Relaxed structures from a DFT study of one Rh atom on free-standing pristine monolayer InSe

They can include metastable forms and reference structures, such as a clean host or a free molecule. Learned potentials proposed many of the starting structures, and made any amorphous part.

A slab (In32RhSe32, net moment 3 μB), relaxed in r2SCAN+rVV10:
65
Lattice="16.0297 0 0 -8.0149 13.8821 0 0 0 19" pbc="T T F"
Se 13.941 1.195 6.126
Se -0.021 4.67 6.147
Se 3.951 11.549 6.147
Se -3.998 11.552 6.14
Se 1.993 1.179 6.152
Se 5.989 1.159 6.218
Se 9.993 1.151 6.182
Se 4 4.622 6.219
Se 8.003 4.623 6.223
Se 12.005 4.636 6.181
Se -2.023 8.103 6.192
Se 1.992 8.094 6.192
Se 6.003 8.091 6.219
Se 9.996 8.1 6.218
Se -0.023 11.566 6.191
Se 7.981 11.551 6.153
In -0.066 2.328 7.358
In -6.018 12.719 7.361
In 5.956 12.759 7.358
In 3.979 2.305 7.481
In 8.016 2.3 7.485
In -2.032 5.785 7.46
In 1.98 5.781 7.464
In 6.004 5.777 7.497
In 10.022 5.774 7.485
In -4.019 9.263 7.466
In -0.016 9.253 7.462
In 3.989 9.261 7.464
In 7.999 9.268 7.482
In -2.027 12.715 7.466
In 1.98 12.733 7.459
In 11.962 2.338 7.553
In -0.042 2.347 10.139
In -5.983 12.699 10.141
In 5.952 12.73 10.14
In -2.033 5.78 10.25
In -0.008 9.249 10.247
In 1.983 12.736 10.25
In 4.065 2.319 10.282
In 8.05 2.3 10.273
In 10.038 5.744 10.274
In 1.989 5.778 10.25
In 6.01 5.774 10.283
In 8.029 9.186 10.283
In -4.014 9.256 10.257
In 3.996 9.254 10.25
In -2.017 12.714 10.257
In 12.181 2.212 10.399
Se 1.931 1.129 11.442
Se 7.995 11.629 11.44
Se -0.019 4.612 11.504
Se 8.015 4.616 11.55
Se -2.011 8.099 11.526
Se 1.997 8.091 11.526
Se -4.045 11.579 11.528
Se -0.013 11.559 11.526
Se 4.001 11.576 11.504
Se 6.028 1.134 11.557
Se 10.019 1.135 11.566
Se 3.99 4.626 11.554
Se 12.032 4.622 11.567
Se 5.994 8.098 11.555
Se 10.037 8.078 11.558
Se 14.359 0.954 11.681
Rh -7.732 13.707 12.874

A slab (In32RhSe32, net moment 3 μB), relaxed in r2SCAN+rVV10:
65
Lattice="16.0297 0 0 -8.0149 13.8821 0 0 0 19" pbc="T T F"
Se 2.004 1.137 6.528
Se 6.021 1.149 6.542
Se -0.001 4.644 6.506
Se 4.007 4.623 6.545
Se 8.013 4.628 6.527
Se -2 8.092 6.541
Se 2.005 8.094 6.538
Se 6.013 8.098 6.544
Se 10.03 8.094 6.541
Se 0.008 11.567 6.54
Se 3.991 11.557 6.502
Se 8.033 11.578 6.528
Se 10.047 1.167 6.595
Se 14.03 1.152 6.572
Se 12.027 4.599 6.595
Se -4 11.564 6.57
In 0.019 2.34 7.795
In 4.002 2.298 7.792
In 8.014 2.325 7.823
In -1.989 5.783 7.826
In 1.995 5.781 7.811
In 6.016 5.78 7.816
In 10.008 5.78 7.821
In -3.997 9.241 7.832
In 0.002 9.253 7.816
In 4.003 9.261 7.81
In 8.024 9.266 7.791
In -6.007 12.723 7.838
In -1.985 12.722 7.831
In 2.014 12.711 7.824
In 5.995 12.691 7.793
In 12.053 2.296 7.902
In 0.029 2.312 10.585
In 3.989 2.3 10.579
In 7.992 2.329 10.604
In -1.994 5.768 10.612
In 1.988 5.776 10.598
In 6.006 5.785 10.603
In 9.99 5.8 10.602
In -3.987 9.229 10.617
In 0.006 9.251 10.604
In 4.004 9.268 10.597
In 8.012 9.279 10.578
In -5.961 12.697 10.624
In -1.967 12.719 10.615
In 2.025 12.724 10.61
In 6.027 12.693 10.583
In 12.058 2.297 10.702
Se 5.992 1.161 11.874
Se 9.969 1.156 11.878
Se 0.008 4.601 11.89
Se 3.995 4.612 11.863
Se 8 4.636 11.891
Se 11.994 4.676 11.877
Se -1.98 8.077 11.889
Se 2.013 8.09 11.871
Se 6.015 8.113 11.862
Se 10.002 8.115 11.874
Se -3.942 11.533 11.883
Se 0.034 11.558 11.889
Se 4.035 11.571 11.889
Rh 15.66 0.206 11.991
Se 2.116 1.065 12.039
Se 8.157 11.515 12.041
Se 13.722 1.345 12.498

A slab (In32RhSe32, net moment 3 μB), relaxed in r2SCAN+rVV10:
65
Lattice="16.0297 0 0 -8.0149 13.8821 0 0 0 19" pbc="T T F"
Se 13.856 1.06 6.471
Se 2.102 1.086 6.588
Se -0.014 4.754 6.582
Se 9.987 8.082 6.726
Se -0.022 11.558 6.747
Se 9.976 1.149 6.763
Se 7.966 4.622 6.77
Se 12.005 4.633 6.77
Se -2.013 8.083 6.801
Se 5.981 8.061 6.771
Se 3.979 11.539 6.763
Se -4.029 11.573 6.807
Se 8.011 11.553 6.772
Se 5.957 1.169 6.86
Se 3.937 4.587 6.899
Se 1.986 8.05 6.857
In -0.07 2.279 7.38
In 12.024 2.286 7.98
In -1.999 5.75 8.049
In 9.977 5.783 8.031
In -4.051 9.231 8.024
In 7.991 9.221 8.032
In 1.975 12.71 8.033
In 5.987 12.743 7.981
In 7.999 2.323 8.068
In 5.979 5.767 8.091
In 4.006 9.24 8.068
In -0.017 9.27 8.071
In -2 12.706 8.074
In -6.042 12.751 8.056
In 3.924 2.265 8.166
In 1.92 5.74 8.16
In -0.01 2.312 10.118
In 8.052 2.325 10.844
In 12.112 2.32 10.786
In 9.975 5.788 10.817
In -4.039 9.235 10.792
In 7.995 9.217 10.818
In 4.035 9.283 10.843
In 2.012 12.731 10.819
In 6.062 12.801 10.786
In -1.984 5.779 10.864
In 5.961 5.756 10.877
In 0.005 9.286 10.852
In -6.005 12.747 10.871
In -1.974 12.715 10.855
In 3.887 2.211 10.988
In 1.858 5.736 10.981
Se 14.246 1.284 11.998
Se 6.069 1.155 12.105
Se 10.102 1.174 12.066
Se 3.947 4.595 12.144
Se 7.999 4.629 12.13
Se 11.992 4.622 12.055
Se -2.033 8.13 12.068
Se 6.003 8.085 12.13
Se 10.004 8.09 12.104
Se 2.029 8.15 12.103
Se -3.992 11.524 12.068
Se 7.993 11.546 12.058
Se 0.033 11.587 12.144
Se 4.063 11.634 12.066
Rh 0.61 2.66 12.442
Se 2.232 0.872 12.529
Se -0.13 4.96 12.515

A slab (In32RhSe32, net moment 3 μB), relaxed in r2SCAN+rVV10:
65
Lattice="16.0297 0 0 -8.0149 13.8821 0 0 0 19" pbc="T T F"
Se 10.036 1.167 6.538
Se 14.053 1.153 6.522
Se 8.045 4.646 6.523
Se 12.05 4.642 6.541
Se 0.028 4.662 6.501
Se -1.978 8.113 6.534
Se 2.027 8.109 6.537
Se 6.027 8.111 6.537
Se 10.044 8.117 6.541
Se -3.964 11.576 6.501
Se 0.02 11.585 6.537
Se 8.025 11.596 6.523
Se 2.028 1.171 6.567
Se 6.011 1.185 6.593
Se 4.031 4.615 6.593
Se 4.027 11.581 6.566
In 8.044 2.343 7.819
In 12.056 2.316 7.786
In 0.008 2.358 7.787
In -1.967 5.8 7.807
In 2.016 5.8 7.822
In 6.05 5.798 7.818
In 10.041 5.798 7.812
In -3.976 9.28 7.808
In 0.025 9.271 7.813
In 4.024 9.258 7.828
In 8.033 9.285 7.786
In -5.969 12.711 7.79
In -1.986 12.73 7.821
In 2.013 12.74 7.827
In 6.035 12.74 7.833
In 4.004 2.313 7.901
In -0.003 2.328 10.577
In 8.068 2.347 10.6
In 12.07 2.319 10.574
In -1.959 5.794 10.594
In 2.021 5.785 10.608
In 6.066 5.817 10.599
In 10.052 5.803 10.599
In 4.014 9.245 10.612
In -3.976 9.287 10.594
In 0.022 9.269 10.601
In 8.044 9.296 10.573
In -5.999 12.716 10.58
In -1.997 12.741 10.607
In 1.996 12.738 10.612
In 5.986 12.713 10.619
In 3.999 2.314 10.702
Se 6.091 1.174 11.874
Se 10.067 1.179 11.871
Se 0.02 4.616 11.885
Se 12.063 4.631 11.858
Se 4.063 4.694 11.876
Se 8.058 4.654 11.887
Se -1.985 8.108 11.868
Se 2.007 8.093 11.886
Se 6.055 8.133 11.87
Se 10.042 8.132 11.858
Se 3.969 11.549 11.88
Se -4.007 11.589 11.886
Se -0.005 11.576 11.886
Rh 0.396 0.229 11.988
Se 13.94 1.08 12.033
Se 7.903 11.535 12.034
Se 2.339 1.357 12.499

A slab (In32RhSe32, net moment 3 μB), relaxed in r2SCAN+rVV10:
65
Lattice="16.0297 0 0 -8.0149 13.8821 0 0 0 19" pbc="T T F"
Se 1.978 1.166 6.526
Se 5.999 1.156 6.541
Se 10.012 1.155 6.541
Se 14.037 1.166 6.523
Se 3.998 4.638 6.538
Se 8.006 4.623 6.523
Se 12.017 4.637 6.538
Se -2.015 8.102 6.538
Se 2 8.104 6.538
Se -4.003 11.558 6.505
Se -0.011 11.569 6.534
Se 3.981 11.559 6.5
Se -0.007 4.634 6.568
Se 6.028 8.116 6.594
Se 9.988 8.115 6.593
Se 8.004 11.572 6.571
In -0.008 2.316 7.837
In 3.984 2.315 7.789
In 8.006 2.317 7.812
In 12.03 2.313 7.785
In -2.018 5.799 7.829
In 2.002 5.799 7.828
In 6.012 5.776 7.819
In 10.001 5.774 7.818
In -4.009 9.266 7.823
In -0.008 9.256 7.813
In 3.994 9.269 7.822
In -5.988 12.727 7.794
In -2.019 12.717 7.809
In 1.998 12.716 7.807
In 5.965 12.728 7.791
In 8.008 9.289 7.902
In 3.98 2.304 10.577
In 8.005 2.306 10.599
In 12.034 2.295 10.573
In -0.007 2.368 10.624
In 10.011 5.748 10.599
In -2.023 5.812 10.614
In 2.01 5.816 10.613
In 6.006 5.756 10.6
In -4.024 9.268 10.609
In -0.008 9.26 10.602
In 4.01 9.273 10.608
In -2.028 12.712 10.595
In 2.004 12.713 10.594
In -6.012 12.752 10.584
In 5.984 12.753 10.581
In 8.014 9.293 10.702
Se 5.985 1.151 11.859
Se 10.026 1.151 11.858
Se 3.995 4.609 11.872
Se 8.007 4.607 11.887
Se 12.022 4.599 11.869
Se -0.005 4.7 11.881
Se 10.041 8.044 11.876
Se -2.018 8.127 11.887
Se 2.005 8.13 11.886
Se 5.979 8.055 11.875
Se -4.038 11.586 11.885
Se -0.011 11.578 11.869
Se 4.014 11.589 11.887
Se 1.975 1.298 12.037
Se 14.042 1.307 12.042
Rh 7.998 13.458 11.993
Se 8.023 11.209 12.5

A slab (In32RhSe32, net moment 3 μB), relaxed in r2SCAN+rVV10:
65
Lattice="16.0297 0 0 -8.0149 13.8821 0 0 0 19" pbc="T T F"
Se 14.024 1.157 6.721
Se 2.012 1.157 6.822
Se 6.009 1.159 6.833
Se 10.008 1.157 6.822
Se 0.002 4.636 6.82
Se 4.007 4.629 6.83
Se 8.012 4.629 6.83
Se 12.017 4.637 6.821
Se -2.005 8.093 6.836
Se 2.003 8.098 6.833
Se 6.01 8.098 6.83
Se 10.016 8.099 6.833
Se -4.012 11.571 6.835
Se 0.003 11.572 6.836
Se 4 11.562 6.82
Se 8.02 11.563 6.821
In 0.002 2.317 8.067
In 4.006 2.318 8.108
In 8.013 2.317 8.107
In 12.017 2.316 8.067
In -2.005 5.772 8.109
In 2.004 5.784 8.107
In 6.01 5.785 8.107
In 10.015 5.785 8.107
In -4.008 9.255 8.107
In -0.002 9.256 8.107
In 4.007 9.255 8.107
In 8.012 9.256 8.107
In -6.02 12.731 8.108
In -2.005 12.726 8.108
In 2.012 12.732 8.109
In 6.009 12.721 8.067
Rh 14.025 1.157 9.5
In 0.002 2.316 10.933
In 4.006 2.316 10.893
In 8.013 2.317 10.892
In 12.017 2.317 10.932
In -2.005 5.771 10.891
In 2.003 5.784 10.892
In 6.009 5.785 10.893
In 10.015 5.784 10.892
In -4.008 9.254 10.893
In -0.002 9.254 10.893
In 4.007 9.254 10.892
In 8.012 9.254 10.892
In -6.021 12.73 10.89
In -2.005 12.724 10.893
In 2.013 12.731 10.891
In 6.011 12.721 10.934
Se 2.011 1.155 12.178
Se 6.01 1.158 12.167
Se 10.008 1.156 12.178
Se 0.002 4.636 12.18
Se 4.007 4.628 12.17
Se 8.012 4.628 12.17
Se 12.016 4.636 12.178
Se -2.005 8.092 12.164
Se 2.003 8.097 12.167
Se 6.009 8.098 12.169
Se 10.016 8.098 12.167
Se -4.012 11.57 12.164
Se 0.003 11.571 12.164
Se 4 11.561 12.179
Se 8.02 11.562 12.179
Se 14.024 1.157 12.279

A slab (In32RhSe32, net moment 3 μB), relaxed in r2SCAN+rVV10:
65
Lattice="16.0297 0 0 -8.0149 13.8821 0 0 0 19" pbc="T T F"
Se 2.143 1.263 6.524
Se 7.99 11.393 6.522
Se 6.049 1.178 6.845
Se 8.04 4.611 6.818
Se -2.023 8.122 6.832
Se 1.984 8.108 6.811
Se 10.017 8.054 6.844
Se -0.03 11.573 6.833
Se 10.062 1.154 6.854
Se 4.029 4.627 6.875
Se 12.045 4.59 6.852
Se 0.009 4.665 6.894
Se 6.022 8.078 6.875
Se 3.978 11.541 6.894
Se 14.097 1.115 6.959
Se -4.152 11.651 7.024
In -6.329 12.907 7.923
In 0.23 2.321 8.012
In 6.119 12.521 8.014
In 3.999 2.277 8.103
In 8.054 2.318 8.122
In 10.033 5.747 8.12
In -2.034 5.814 8.132
In 2.043 5.826 8.127
In 6.054 5.759 8.125
In -4.044 9.247 8.123
In 3.991 9.199 8.126
In -0.013 9.262 8.115
In 8.041 9.281 8.102
In 1.962 12.734 8.136
In -2.015 12.758 8.126
In 12.065 2.289 8.162
Rh 15.816 0.122 9.427
In 3.974 2.277 10.922
In 8.039 2.322 10.908
In 12.045 2.301 10.941
In -2.035 5.813 10.91
In 2.027 5.816 10.902
In 6.045 5.764 10.9
In 10.023 5.759 10.907
In 3.991 9.217 10.902
In -4.048 9.257 10.888
In -0.015 9.263 10.908
In 8.03 9.301 10.922
In 1.963 12.736 10.914
In -2.027 12.76 10.891
In 0.143 2.244 11.036
In 6.143 12.637 11.038
In -6.36 12.926 11.018
Se -4.182 11.668 11.955
Se 0.001 4.64 12.12
Se 4.021 4.627 12.147
Se 6.018 8.085 12.148
Se 3.998 11.56 12.121
Se 6.028 1.178 12.173
Se 10.025 1.153 12.203
Se 14.037 1.151 12.223
Se 8.031 4.618 12.208
Se 12.029 4.624 12.203
Se -2.031 8.133 12.188
Se 1.982 8.11 12.208
Se 10.01 8.072 12.172
Se -0.045 11.573 12.189
Se 2.119 1.243 12.478
Se 7.997 11.425 12.478

A slab (In32RhSe32, net moment 3 μB), relaxed in r2SCAN+rVV10:
65
Lattice="16.0297 0 0 -8.0149 13.8821 0 0 0 19" pbc="T T F"
Se 8.013 11.591 6.261
Se 2.003 1.124 7.116
Se 14.024 1.124 7.116
Se 6.018 1.167 7.06
Se 10.009 1.167 7.06
Se -0.002 4.632 7.07
Se 4.014 4.644 7.084
Se 8.013 4.639 7.061
Se 12.012 4.644 7.084
Se -2.003 8.1 7.076
Se 2 8.1 7.076
Se -4.035 11.585 7.083
Se -0.001 11.58 7.115
Se 4.032 11.585 7.083
Se 6.051 8.165 7.191
Se 9.975 8.165 7.191
In -6.303 12.548 8.127
In 6.3 12.549 8.127
In 8.013 9.703 8.157
In -0.001 2.312 8.335
In 4.013 2.308 8.34
In 8.013 2.326 8.344
In 12.014 2.308 8.34
In -2.038 12.745 8.347
In 2.035 12.745 8.347
In -2.002 5.787 8.353
In 1.999 5.787 8.353
In 6.031 5.801 8.357
In 9.996 5.801 8.357
In -3.984 9.289 8.357
In -0.001 9.251 8.358
In 3.981 9.289 8.356
Rh 8.014 11.685 10.039
In -0.002 2.286 11.104
In 4.046 2.335 11.119
In 8.013 2.324 11.136
In 11.981 2.335 11.119
In -1.995 5.768 11.143
In 1.992 5.768 11.143
In 6.018 5.759 11.132
In 10.009 5.758 11.132
In -0.002 9.237 11.146
In -3.958 9.261 11.131
In 3.955 9.261 11.13
In -1.985 12.748 11.13
In 1.981 12.748 11.13
In 8.013 9.381 11.286
In -5.934 12.643 11.269
In 5.932 12.643 11.268
Se 2.041 1.152 12.357
Se 6.021 1.168 12.425
Se 10.005 1.168 12.425
Se 13.986 1.152 12.357
Se -0.002 4.586 12.418
Se 4.009 4.633 12.421
Se 8.013 4.627 12.437
Se 12.017 4.632 12.422
Se -1.994 8.073 12.436
Se 1.99 8.073 12.436
Se 6.001 8.102 12.358
Se 10.026 8.102 12.358
Se -0.002 11.567 12.403
Se -3.916 11.543 12.479
Se 3.913 11.543 12.479
Se 8.013 11.651 12.739
